Relaxed structures from a DFT study of interstitial H in amorphous In-Ga-Zn oxide (In:Ga:Zn = 1:2:1)

They can include metastable forms and reference structures, such as a clean host or a free molecule. Learned potentials proposed many of the starting structures, and made any amorphous part.

A periodic cell (Ga36HIn18O99Zn18, charge +1), relaxed in HSE06:
172
Lattice="13.0268 0 0 0 13.0268 0 0 0 13.0268" pbc="T T T"
Ga 3.491 8.145 0.032
O 12.846 3.797 0.108
O 8.545 12.919 0.116
Ga 10.017 8.12 0.333
Ga 1.461 2.958 0.416
O 8.203 5.431 0.541
O 7.039 2.561 0.614
O 5.03 8.97 0.555
O 10.301 9.902 0.579
Ga 8.631 1.571 0.708
Ga 12.064 10.308 0.699
O 13.002 8.641 0.803
Ga 11.299 3.185 0.947
O 0.299 11.633 1.037
Zn 8.768 11.215 1.057
Ga 1.441 6.02 1.18
Ga 0.044 0.465 1.286
O 1.687 1.363 1.308
H 0.811 8.841 1.27
O 4.262 2.407 1.479
O 2.24 4.35 1.452
O 2.963 7.063 1.528
O 11.745 1.652 1.83
O 7.502 9.94 1.872
O 10.645 4.546 2.081
Ga 9.137 5.611 2.07
O 9.671 7.432 2.064
Zn 5.762 9.03 2.347
In 3.393 0.535 2.44
Ga 3.784 4.012 2.398
O 5.542 4.558 2.4
O 0.179 6.263 2.45
O 8.531 1.692 2.556
In 6.404 2.304 2.615
O 9.736 11.951 2.718
O 6.97 7.519 2.806
O 12.015 10.029 2.761
O 2.977 11.571 2.756
O 5.521 0.359 2.86
Ga 8.412 8.655 2.86
Zn 12.631 8.126 3.013
In 0.936 11.071 3.022
O 1.387 8.996 3.105
Ga 2.79 7.845 3.191
Ga 6.463 5.857 3.311
O 0.312 0.07 3.423
O 4.268 8.81 3.491
O 8.186 5.148 3.641
In 11.848 5.217 3.643
Ga 9.208 0.401 3.668
Zn 12.056 1.551 3.741
Ga 10.601 10.68 3.698
O 3.21 3.929 4.184
O 9.311 9.449 4.246
O 12.529 3.381 4.261
O 3.077 1.05 4.389
Ga 6.029 12.564 4.416
In 3.472 10.396 4.522
O 6.104 2.673 4.642
O 12.088 7.072 4.646
O 2.399 6.789 4.657
O 7.764 0.127 4.783
O 10.655 0.71 4.765
O 5.538 6.241 4.793
O 5.497 10.881 4.782
Zn 1.384 3.676 4.879
Zn 4.264 2.342 5.147
O 1.578 11.105 5.119
Zn 3.791 5.507 5.165
In 1.419 0.21 5.326
Ga 8.639 4.585 5.407
O 11.253 10.97 5.422
O 10.461 5.015 5.486
Ga 0.768 6.929 5.539
Ga 7.156 1.624 5.83
O 8.604 2.812 5.767
O 5.593 0.401 6.051
O 1.025 2.182 6.051
Zn 11.829 3.514 6.137
O 0.647 5.157 6.087
Zn 10.843 6.875 6.174
O 3.711 9.198 6.384
In 9.599 10.119 6.426
Ga 11.19 12.953 6.376
Ga 6.128 6.434 6.504
O 0.558 8.433 6.494
In 5.879 9.895 6.584
In 0.132 10.436 6.627
O 7.614 5.393 6.769
O 12.957 12.564 6.813
O 9.543 8.144 6.884
O 4.427 5.75 7.048
O 7.697 10.833 6.952
O 4.017 2.379 7.114
O 11.189 1.73 7.178
Zn 3.297 7.375 7.25
O 2.643 0.189 7.296
Ga 4.448 0.511 7.441
O 6.269 8.028 7.363
Ga 2.132 2.142 7.504
Zn 9.336 2.292 7.501
O 9.967 12.079 7.469
O 7.71 1.113 7.655
Ga 8.207 12.356 7.908
O 12.264 3.96 8.048
Ga 0.837 5.01 8.058
O 1.66 6.674 8.102
O 11.461 6.752 8.149
Ga 3.299 9.902 8.111
O 4.83 10.95 8.101
O 11.825 9.698 8.186
O 1.645 10.578 8.242
O 2.234 3.81 8.26
Zn 4.313 4.149 8.256
Zn 0.027 8.059 8.41
Ga 12.275 2.176 8.632
Ga 9.977 7.835 8.637
O 9.299 3.699 8.785
O 0.949 1.604 8.917
O 6.08 3.508 8.907
Zn 10.793 5.054 8.92
In 1.366 12.537 8.865
In 7.57 4.966 8.975
O 3.68 8.308 9.029
O 4.959 0.43 9.184
Zn 5.628 7.961 9.288
O 9.05 6.47 9.475
Zn 5.967 11.139 9.629
O 7.661 12.061 9.628
In 6.509 1.711 9.748
O 9.734 9.247 9.825
O 3.629 5.018 9.987
O 6.234 6.273 9.992
In 11.42 10.578 10.001
O 12.717 12.224 9.989
O 11.297 1.859 10.144
O 0.76 5.076 10.101
In 2.321 6.809 10.162
Zn 2.15 3.719 10.312
O 0.558 7.961 10.306
O 6.521 9.294 10.403
O 8.206 1.363 10.824
In 9.611 2.926 10.807
O 2.392 12.56 10.758
Ga 4.122 0.02 10.882
O 10.806 4.711 10.887
Ga 8.303 9.252 10.947
O 10.309 12.151 10.977
Ga 11.697 0.335 11.053
Ga 4.932 5.635 11.086
O 7.985 4.323 11.177
Ga 8.518 12.522 11.286
O 5.14 11.625 11.355
O 5.028 1.502 11.523
In 9.215 6.049 11.567
In 12.516 5.504 11.718
O 3.864 7.027 11.66
O 12.595 10.229 11.818
Zn 0.914 11.882 11.876
O 2.615 2.961 12.018
Ga 0.674 8.634 11.987
O 8.007 10.743 12.033
O 8.539 7.949 12.219
O 12.844 0.526 12.428
O 5.32 4.379 12.4
In 6.047 10.172 12.404
O 1.078 6.553 12.507
O 10.994 6.859 12.474
O 2.268 9.327 12.488
Ga 4.374 2.763 12.627
Ga 7.122 4.175 12.815
O 9.904 2.64 12.92

A periodic cell (Ga36HIn18O99Zn18, charge -1), relaxed in r2SCAN:
172
Lattice="13.0268 0 0 0 13.0268 0 0 0 13.0268" pbc="T T T"
Ga 3.404 8.316 0.117
O 8.496 12.952 0.122
O 12.871 3.803 0.155
Ga 1.455 2.878 0.355
Ga 10.388 8.102 0.358
O 7.007 2.582 0.595
O 8.084 5.499 0.562
O 10.203 9.988 0.641
Ga 8.611 1.616 0.678
O 12.35 8.49 0.665
Ga 11.989 10.375 0.669
O 4.574 9.472 0.869
O 0.353 11.638 0.943
Ga 11.311 3.155 0.962
Zn 8.755 11.264 1.014
Ga 1.471 5.973 1.16
Ga 0.039 0.475 1.257
O 1.705 1.349 1.347
O 2.281 4.314 1.376
O 4.278 2.378 1.505
O 2.936 7.091 1.525
O 7.367 9.978 1.703
O 11.723 1.647 1.897
Ga 9.17 5.636 1.998
O 9.677 7.456 2.037
O 10.619 4.499 2.118
Ga 3.778 3.99 2.399
O 5.537 4.554 2.37
O 0.21 6.223 2.425
Zn 5.626 9.099 2.447
In 3.403 0.508 2.457
O 8.514 1.744 2.542
In 6.384 2.317 2.614
O 6.886 7.589 2.738
Zn 12.686 8.132 2.712
Ga 8.369 8.691 2.674
O 12.028 10.108 2.711
O 9.704 12.006 2.689
O 2.97 11.535 2.769
O 5.533 0.342 2.876
In 0.923 11.056 3.011
Ga 6.465 5.891 3.237
Ga 2.752 7.824 3.206
O 1.36 8.985 3.213
O 0.308 0.059 3.415
O 8.194 5.215 3.607
In 11.838 5.237 3.638
Ga 10.567 10.695 3.631
Ga 9.204 0.455 3.65
O 4.248 8.692 3.686
Zn 12.084 1.561 3.777
O 9.215 9.5 4.112
O 3.199 3.889 4.186
O 12.548 3.397 4.292
O 3.101 0.991 4.428
Ga 6.035 12.54 4.433
O 2.356 6.702 4.615
O 12.078 7.128 4.578
In 3.44 10.367 4.56
O 6.064 2.673 4.661
O 5.521 6.153 4.743
O 5.508 10.834 4.732
O 7.766 0.146 4.778
O 10.64 0.752 4.767
Zn 1.387 3.718 4.932
O 1.572 11.112 5.144
Zn 4.246 2.296 5.216
Zn 3.762 5.483 5.173
In 1.401 0.218 5.352
Ga 8.637 4.605 5.364
O 11.203 10.987 5.369
O 10.464 5.034 5.489
Ga 0.736 6.977 5.477
O 8.617 2.818 5.69
Ga 7.139 1.643 5.821
O 5.596 0.34 6.085
O 1.073 2.205 6.097
O 0.636 5.21 6.116
Zn 10.857 6.923 6.121
Zn 11.839 3.536 6.154
Ga 6.113 6.387 6.444
In 9.559 10.14 6.364
Ga 11.171 12.954 6.359
O 0.614 8.437 6.511
O 3.704 9.22 6.457
In 5.874 9.895 6.593
In 0.167 10.46 6.658
O 7.596 5.353 6.754
O 9.528 8.163 6.834
O 12.93 12.585 6.775
O 7.671 10.899 6.889
O 4.413 5.727 7.052
O 11.215 1.741 7.169
O 4.067 2.291 7.17
O 2.615 0.133 7.35
Zn 3.324 7.379 7.343
O 6.239 7.989 7.257
Zn 9.366 2.328 7.432
Ga 4.452 0.291 7.506
Ga 2.205 2.119 7.544
O 9.948 12.092 7.473
O 7.715 1.175 7.617
Ga 8.182 12.4 7.872
O 12.302 3.949 8.051
Ga 0.863 5.028 8.071
O 11.445 6.767 8.092
O 11.88 9.724 8.147
O 4.825 11.109 8.069
O 2.291 3.841 8.237
O 1.675 6.708 8.191
Ga 3.333 9.947 8.173
Zn 4.336 4.132 8.299
O 1.666 10.589 8.345
Zn 0.012 8.062 8.418
Ga 12.32 2.147 8.64
Ga 9.949 7.853 8.607
O 9.279 3.707 8.729
Zn 10.772 5.062 8.825
O 1.03 1.644 8.992
O 6.061 3.469 8.98
In 7.54 4.955 8.999
O 3.758 8.361 9.088
In 1.456 12.549 9.055
Zn 5.738 7.966 9.247
O 4.813 0.478 9.292
O 9.018 6.485 9.44
O 7.531 12.335 9.591
In 6.537 1.595 9.724
O 6.973 9.33 9.697
Zn 6.064 11.027 9.667
O 9.861 9.261 9.796
O 12.646 12.338 9.859
O 3.603 5.091 10.042
O 6.208 6.285 10.042
In 11.455 10.638 9.971
O 11.317 1.855 10.129
O 0.78 5.028 10.125
Zn 2.188 3.688 10.293
In 2.256 6.836 10.265
O 0.422 7.922 10.36
In 9.642 2.933 10.774
O 10.805 4.707 10.753
O 8.215 1.423 10.906
Ga 8.364 9.258 10.895
O 10.338 12.204 11.019
O 2.442 12.384 10.965
Ga 4.218 12.868 11.015
Ga 11.786 0.356 11.116
O 7.996 4.346 11.175
Ga 4.882 5.731 11.164
Ga 8.534 12.556 11.284
O 5.166 11.354 11.367
In 9.22 6.057 11.568
O 5.098 1.32 11.702
In 12.492 5.388 11.72
O 3.802 7.134 11.774
O 12.589 10.258 11.799
O 8.008 10.793 11.889
O 2.649 2.884 11.98
O 8.916 8.03 12.149
H 6.358 8.342 12.058
Ga 0.407 8.465 12.12
Zn 1.393 11.211 12.111
O 5.282 4.366 12.384
O 12.751 0.902 12.509
O 1.039 6.559 12.511
O 1.995 9.342 12.545
Ga 4.407 2.697 12.633
O 10.943 6.436 12.726
In 6.157 9.987 12.655
Ga 7.095 4.197 12.795
O 9.889 2.71 12.925

A periodic cell (Ga36HIn18O99Zn18, charge -1), relaxed in HSE06:
172
Lattice="13.0268 0 0 0 13.0268 0 0 0 13.0268" pbc="T T T"
Ga 3.407 8.305 0.115
O 8.504 12.951 0.101
O 12.871 3.798 0.161
Ga 1.462 2.891 0.374
Ga 10.386 8.099 0.354
O 7.006 2.583 0.594
O 8.097 5.482 0.566
O 10.216 9.981 0.636
Ga 8.604 1.609 0.667
O 12.351 8.484 0.676
Ga 12 10.364 0.677
O 4.587 9.456 0.846
Ga 11.309 3.151 0.963
Zn 8.76 11.257 0.995
O 0.341 11.648 0.954
Ga 0.037 0.48 1.222
Ga 1.471 5.977 1.176
O 1.701 1.347 1.344
O 2.282 4.319 1.393
O 4.272 2.378 1.503
O 2.926 7.103 1.534
O 7.365 9.967 1.685
O 11.739 1.644 1.888
Ga 9.17 5.632 2.003
O 9.668 7.451 2.025
O 10.629 4.509 2.115
Ga 3.784 3.986 2.402
O 5.533 4.555 2.369
O 0.214 6.218 2.441
Zn 5.614 9.077 2.43
In 3.38 0.505 2.472
O 8.494 1.718 2.528
In 6.374 2.288 2.598
O 6.88 7.579 2.724
Zn 12.692 8.134 2.718
Ga 8.359 8.682 2.654
O 12.027 10.119 2.713
O 9.682 11.991 2.689
O 2.949 11.544 2.783
O 5.505 0.337 2.875
In 0.91 11.073 3.027
Ga 6.466 5.884 3.233
Ga 2.737 7.845 3.208
O 1.351 9.005 3.211
O 0.322 0.065 3.45
Ga 9.187 0.439 3.643
O 8.196 5.223 3.611
In 11.84 5.235 3.639
Ga 10.556 10.686 3.62
O 4.231 8.717 3.677
Zn 12.081 1.553 3.771
O 9.202 9.489 4.092
O 3.199 3.899 4.185
O 12.538 3.403 4.294
O 3.095 0.989 4.434
Ga 6.006 12.556 4.441
O 6.062 2.656 4.632
O 2.353 6.725 4.619
O 12.083 7.11 4.584
In 3.428 10.373 4.57
O 10.624 0.745 4.75
O 5.534 6.156 4.74
O 7.743 0.15 4.764
O 5.472 10.862 4.768
Zn 1.379 3.716 4.931
Zn 4.24 2.31 5.198
Zn 3.765 5.504 5.154
O 1.573 11.11 5.158
In 1.402 0.211 5.362
Ga 8.633 4.617 5.371
O 11.167 10.979 5.36
O 10.456 5.041 5.489
Ga 0.736 6.975 5.489
O 8.598 2.834 5.7
Ga 7.14 1.647 5.808
O 5.587 0.368 6.088
O 1.076 2.199 6.088
O 0.652 5.209 6.123
Zn 10.86 6.93 6.13
Zn 11.823 3.543 6.153
In 9.516 10.146 6.322
Ga 11.158 12.938 6.334
Ga 6.112 6.391 6.442
O 0.592 8.437 6.512
O 3.692 9.223 6.463
In 5.856 9.905 6.605
In 0.185 10.46 6.69
O 7.594 5.365 6.759
O 9.552 8.193 6.848
O 12.915 12.57 6.75
O 7.655 10.903 6.872
O 4.414 5.73 7.039
O 11.204 1.741 7.151
O 4.045 2.321 7.159
O 6.226 7.997 7.239
Zn 3.327 7.381 7.343
O 2.621 0.155 7.372
Zn 9.352 2.324 7.436
O 9.93 12.089 7.44
Ga 4.445 0.392 7.501
Ga 2.177 2.125 7.549
O 7.709 1.167 7.605
Ga 8.178 12.397 7.862
O 12.302 3.948 8.05
Ga 0.866 5.023 8.079
O 11.439 6.769 8.101
O 4.849 11.05 8.113
O 1.673 6.701 8.189
O 11.926 9.732 8.191
Ga 3.347 9.938 8.187
O 2.281 3.827 8.269
Zn 4.335 4.148 8.301
O 1.694 10.611 8.344
Zn 0.012 8.054 8.433
Ga 12.299 2.142 8.622
Ga 9.953 7.857 8.616
O 9.276 3.704 8.74
Zn 10.774 5.061 8.843
O 0.997 1.623 8.971
O 6.071 3.469 8.976
In 7.548 4.951 9.007
O 3.758 8.342 9.093
In 1.47 12.551 9.072
Zn 5.756 7.965 9.239
O 4.851 0.473 9.278
O 9.029 6.476 9.443
O 7.556 12.326 9.585
In 6.548 1.606 9.721
O 7.004 9.314 9.697
Zn 6.093 11.013 9.681
O 9.89 9.241 9.827
O 12.677 12.311 9.889
O 3.606 5.103 10.04
O 6.205 6.272 10.03
In 11.475 10.624 9.998
O 11.296 1.838 10.107
O 0.776 5.044 10.133
In 2.273 6.85 10.248
Zn 2.188 3.719 10.319
O 0.465 7.929 10.375
In 9.646 2.931 10.778
O 10.814 4.691 10.768
O 8.22 1.424 10.887
Ga 8.377 9.249 10.905
O 10.349 12.198 11.004
O 2.469 12.378 10.963
Ga 4.242 12.868 11.005
Ga 11.789 0.353 11.095
O 8.009 4.351 11.182
Ga 4.887 5.732 11.161
Ga 8.547 12.549 11.268
O 5.198 11.373 11.381
In 9.232 6.053 11.565
O 5.086 1.339 11.68
In 12.498 5.379 11.73
O 3.799 7.121 11.777
O 12.601 10.241 11.816
O 8.018 10.787 11.885
O 2.65 2.903 12
H 6.364 8.363 12.025
Ga 0.418 8.449 12.138
Zn 1.407 11.192 12.106
O 8.91 8.013 12.156
O 5.291 4.366 12.376
O 12.737 0.91 12.491
O 1.027 6.549 12.533
Ga 4.408 2.702 12.634
O 2 9.332 12.556
O 10.956 6.457 12.689
In 6.168 9.991 12.652
Ga 7.1 4.196 12.795
O 9.889 2.701 12.93

A periodic cell (Ga36HIn18O99Zn18, charge -1), relaxed in r2SCAN:
172
Lattice="13.0268 0 0 0 13.0268 0 0 0 13.0268" pbc="T T T"
Ga 3.399 8.236 0.052
O 8.484 12.965 0.139
O 12.847 3.789 0.158
Ga 1.424 2.853 0.349
Ga 10.445 8.049 0.427
O 6.985 2.55 0.591
O 8.095 5.426 0.566
Ga 8.607 1.618 0.715
O 12.387 8.476 0.698
O 4.835 9.136 0.67
O 10.234 9.941 0.671
Ga 12.016 10.356 0.724
O 0.398 11.614 0.933
Ga 11.296 3.125 0.959
Zn 8.828 11.273 1.048
Ga 1.451 5.974 1.159
Ga 0.072 0.447 1.279
O 1.721 1.351 1.373
O 2.266 4.311 1.354
O 4.278 2.38 1.46
O 2.906 7.109 1.516
O 7.374 9.959 1.654
O 11.714 1.604 1.875
Ga 9.136 5.578 2.036
O 10.593 4.45 2.12
O 9.71 7.37 2.061
Ga 3.762 3.987 2.38
O 5.516 4.573 2.381
O 0.168 6.208 2.397
In 3.421 0.513 2.479
Zn 5.664 9.097 2.458
O 8.524 1.763 2.565
In 6.378 2.335 2.623
Ga 8.396 8.649 2.642
O 6.907 7.555 2.675
Zn 12.643 8.123 2.748
O 12.034 10.146 2.738
O 9.71 11.997 2.723
O 3.037 11.536 2.831
O 5.559 0.348 2.869
In 0.985 11.032 3.028
Ga 2.736 7.877 3.2
O 1.299 8.963 3.236
Ga 6.444 5.9 3.27
O 0.321 0.043 3.394
O 8.159 5.18 3.633
In 11.813 5.231 3.625
O 4.199 8.822 3.582
Ga 9.231 0.464 3.662
Ga 10.537 10.65 3.678
Zn 12.111 1.565 3.752
O 9.24 9.416 4.051
O 3.205 3.925 4.178
O 12.545 3.401 4.263
O 3.075 1.053 4.427
Ga 6.106 12.505 4.401
O 2.329 6.705 4.572
O 12.046 7.121 4.557
O 6.079 2.738 4.653
In 3.555 10.433 4.727
O 5.696 10.755 4.661
O 7.804 0.165 4.793
O 10.667 0.786 4.77
O 5.531 6.284 4.772
Zn 1.39 3.734 4.909
Zn 3.781 5.537 5.143
Zn 4.271 2.315 5.23
O 1.593 11.12 5.155
In 1.391 0.237 5.341
Ga 8.615 4.607 5.4
O 11.199 10.998 5.4
O 10.444 5.034 5.493
Ga 0.721 6.998 5.45
O 8.586 2.821 5.75
Ga 7.116 1.645 5.817
O 5.586 0.415 5.974
O 1.017 2.232 6.082
Zn 11.839 3.526 6.132
O 0.598 5.227 6.08
Zn 10.833 6.934 6.116
O 3.613 8.937 6.361
Ga 11.179 13.025 6.376
Ga 6.116 6.464 6.498
O 0.414 8.426 6.512
In 5.972 9.959 6.641
In 0.13 10.478 6.605
In 9.812 10.164 6.717
O 7.59 5.396 6.775
O 12.925 12.608 6.784
O 9.497 8.146 6.871
O 4.436 5.702 7.04
O 7.814 10.874 6.956
O 4.272 11.275 7.06
O 11.2 1.785 7.185
O 4.056 2.276 7.183
O 2.516 0.234 7.35
Ga 4.384 0.148 7.357
Zn 3.309 7.279 7.377
O 6.278 8.039 7.386
Ga 2.174 2.141 7.521
Zn 9.333 2.312 7.473
O 10.019 12.205 7.577
O 7.677 1.138 7.664
Ga 3.229 9.905 7.923
Ga 8.221 12.398 7.928
O 12.27 3.97 8.042
Ga 0.821 5.037 8.025
O 11.397 6.757 8.14
O 11.7 9.811 8.099
O 2.252 3.868 8.166
O 1.608 6.713 8.168
Zn 4.309 4.107 8.255
O 1.573 10.557 8.275
Zn 12.974 8.067 8.419
Ga 9.876 7.781 8.641
H 5.55 10.104 8.641
Ga 12.303 2.183 8.662
O 9.247 3.716 8.743
Zn 10.761 5.034 8.859
O 1.011 1.694 9.035
O 6.033 3.479 8.956
In 7.503 4.968 9.007
In 1.403 12.54 8.985
O 4.965 0.159 9.141
O 3.65 8.417 9.053
Zn 5.614 8.071 9.351
O 8.955 6.486 9.54
In 6.449 1.599 9.65
O 7.711 12.057 9.652
O 9.741 9.264 9.783
Zn 6.18 10.912 9.838
O 12.667 12.305 9.914
O 3.544 5.03 10.003
O 6.123 6.287 9.958
In 11.413 10.648 10.014
O 11.297 1.842 10.142
O 0.749 5.019 10.102
Zn 2.117 3.63 10.237
In 2.209 6.818 10.232
O 0.382 7.938 10.343
O 6.633 9.078 10.738
O 8.163 1.362 10.796
In 9.584 2.893 10.766
O 10.777 4.657 10.781
O 2.465 12.319 10.866
Ga 4.215 12.858 10.897
Ga 11.833 0.378 11.146
Ga 4.845 5.666 11.089
Ga 8.452 9.201 11.084
O 10.388 12.216 11.111
O 7.95 4.322 11.177
Ga 8.573 12.558 11.309
O 4.992 1.431 11.452
O 5.288 11.514 11.478
In 9.222 5.993 11.64
In 12.495 5.351 11.711
O 3.795 7.097 11.687
O 12.574 10.225 11.81
O 2.59 2.879 11.959
O 8.146 10.78 12.013
Ga 0.41 8.45 12.123
Zn 1.377 11.199 12.058
O 8.889 7.95 12.318
O 5.248 4.359 12.368
O 12.841 0.911 12.517
O 1.046 6.553 12.488
O 2.018 9.33 12.533
Ga 4.349 2.7 12.581
O 10.993 6.44 12.688
In 6.26 10.121 12.687
Ga 7.051 4.167 12.795
O 9.878 2.674 12.909

A periodic cell (Ga36HIn18O99Zn18, charge -1), relaxed in HSE06:
172
Lattice="13.0268 0 0 0 13.0268 0 0 0 13.0268" pbc="T T T"
Ga 3.386 8.227 0.041
O 8.508 12.966 0.126
O 12.854 3.792 0.157
Ga 1.429 2.856 0.348
Ga 10.46 8.037 0.425
O 6.99 2.557 0.596
O 8.119 5.404 0.559
O 4.82 9.135 0.634
Ga 8.605 1.614 0.711
O 12.392 8.469 0.718
O 10.238 9.926 0.67
Ga 12.014 10.343 0.732
Ga 11.302 3.122 0.949
O 0.362 11.629 0.934
Zn 8.825 11.261 1.041
Ga 1.445 5.964 1.16
Ga 0.063 0.457 1.252
O 1.718 1.342 1.351
O 2.265 4.306 1.358
O 4.268 2.375 1.46
O 2.893 7.106 1.509
O 7.362 9.927 1.622
O 11.723 1.609 1.87
Ga 9.141 5.562 2.035
O 9.716 7.346 2.041
O 10.615 4.459 2.112
Ga 3.758 3.973 2.384
O 5.508 4.556 2.371
O 0.195 6.206 2.427
Zn 5.651 9.007 2.393
In 3.395 0.503 2.474
O 8.498 1.726 2.558
In 6.364 2.301 2.61
O 6.913 7.507 2.626
Ga 8.389 8.62 2.597
O 12.026 10.15 2.75
O 9.672 11.961 2.744
Zn 12.661 8.131 2.765
O 2.998 11.534 2.803
O 5.523 0.336 2.866
In 0.951 11.057 3.031
Ga 2.715 7.863 3.19
O 1.315 8.993 3.236
Ga 6.448 5.868 3.252
O 0.33 0.059 3.413
O 8.164 5.169 3.627
In 11.821 5.233 3.621
O 4.201 8.784 3.552
Ga 9.195 0.432 3.665
Ga 10.511 10.613 3.687
Zn 12.09 1.561 3.751
O 9.224 9.367 4.007
O 3.194 3.93 4.171
O 12.53 3.407 4.268
O 3.067 1.045 4.41
Ga 6.046 12.53 4.421
O 6.066 2.709 4.627
O 2.33 6.739 4.605
O 12.053 7.106 4.565
In 3.513 10.386 4.646
O 5.6 10.802 4.73
O 7.758 0.163 4.788
O 10.64 0.767 4.753
O 5.543 6.261 4.75
Zn 1.379 3.723 4.907
Zn 3.783 5.538 5.12
Zn 4.261 2.292 5.236
O 1.6 11.124 5.154
In 1.4 0.233 5.344
Ga 8.612 4.613 5.4
O 11.17 10.961 5.406
O 10.433 5.05 5.492
Ga 0.714 6.993 5.478
Ga 7.105 1.649 5.814
O 8.562 2.833 5.752
O 5.553 0.439 5.995
O 1.035 2.22 6.074
Zn 11.828 3.568 6.135
O 0.601 5.219 6.089
Zn 10.822 6.954 6.118
Ga 11.168 0.013 6.362
O 3.61 9.02 6.357
Ga 6.115 6.459 6.474
O 0.385 8.437 6.511
In 0.126 10.486 6.607
In 5.96 9.982 6.664
O 12.908 12.602 6.746
O 7.587 5.402 6.772
In 9.822 10.189 6.776
O 9.51 8.175 6.9
O 4.428 5.72 7.014
O 7.815 10.884 6.956
O 11.188 1.805 7.158
O 4.036 2.304 7.183
Zn 3.327 7.322 7.34
O 6.253 8.041 7.334
O 4.369 11.288 7.308
O 2.531 0.229 7.356
Ga 4.395 0.162 7.41
Ga 2.164 2.133 7.528
Zn 9.315 2.321 7.472
O 10.007 12.235 7.563
O 7.665 1.144 7.657
Ga 3.228 9.936 7.95
Ga 8.209 12.412 7.924
Ga 0.833 5.036 8.035
O 12.274 3.977 8.051
O 1.62 6.717 8.133
O 11.697 9.843 8.12
O 2.236 3.845 8.211
Zn 4.308 4.12 8.232
O 11.397 6.767 8.152
O 1.564 10.576 8.264
Zn 12.974 8.07 8.422
Ga 12.288 2.184 8.635
Ga 9.884 7.784 8.66
H 5.689 9.972 8.684
O 9.244 3.719 8.752
Zn 10.764 5.037 8.875
O 0.973 1.649 8.992
O 6.041 3.502 8.962
In 7.513 4.977 9.01
O 3.649 8.425 9.039
In 1.417 12.541 8.997
O 4.97 0.252 9.183
Zn 5.646 8.095 9.333
O 8.978 6.471 9.547
O 7.73 12.058 9.65
In 6.453 1.646 9.683
O 9.759 9.251 9.817
O 6.136 6.302 9.945
Zn 6.224 10.891 9.861
O 3.564 5.074 9.974
In 11.428 10.639 10.043
O 12.717 12.265 9.976
O 11.282 1.823 10.11
O 0.761 5.061 10.1
In 2.242 6.865 10.182
Zn 2.15 3.7 10.264
O 0.433 7.965 10.338
O 8.171 1.368 10.789
In 9.593 2.891 10.766
O 10.791 4.636 10.794
O 6.654 9.052 10.795
O 2.49 12.318 10.864
Ga 4.237 12.869 10.913
Ga 11.842 0.382 11.127
Ga 4.858 5.686 11.076
Ga 8.47 9.194 11.118
O 10.401 12.219 11.089
O 7.965 4.324 11.177
Ga 8.589 12.558 11.3
O 5.006 1.43 11.502
O 5.294 11.505 11.468
In 9.24 5.984 11.641
In 12.51 5.341 11.705
O 3.783 7.094 11.678
O 12.567 10.192 11.825
O 2.6 2.903 11.965
O 8.149 10.787 12.014
Zn 1.377 11.177 12.034
Ga 0.412 8.429 12.133
O 5.26 4.367 12.347
O 8.903 7.929 12.329
O 12.814 0.948 12.508
O 1.028 6.55 12.504
O 2.01 9.322 12.535
Ga 4.354 2.714 12.594
O 11.023 6.466 12.63
In 6.259 10.119 12.68
Ga 7.058 4.166 12.787
O 9.878 2.67 12.912
